Relaxed surfaces of La2Hf2O5S2 (I4/mmm)

Miller indices refer to the conventional cell with roughly a = 4.0 Å, c = 24.2 Å. A slab's termination, or an adsorbate's site, needn't be the most stable one. Unless it was free, the lattice is the bulk crystal's, which may come from another functional.

A (001) slab (2 Hf, 2 La, 5 O and 2 S atoms), relaxed in r2SCAN:
11
Lattice="4.0277 0 0 0 4.0277 0 0 0 25.4699" pbc="T T F"
S 0 0 7.791
La 2.014 2.014 8.67
O 2.014 0 10.29
O 0 2.014 10.29
Hf 0 0 10.799
O 0 0 12.735
Hf 0 0 14.671
O 2.014 0 15.18
O 0 2.014 15.18
La 2.014 2.014 16.8
S 0 0 17.678
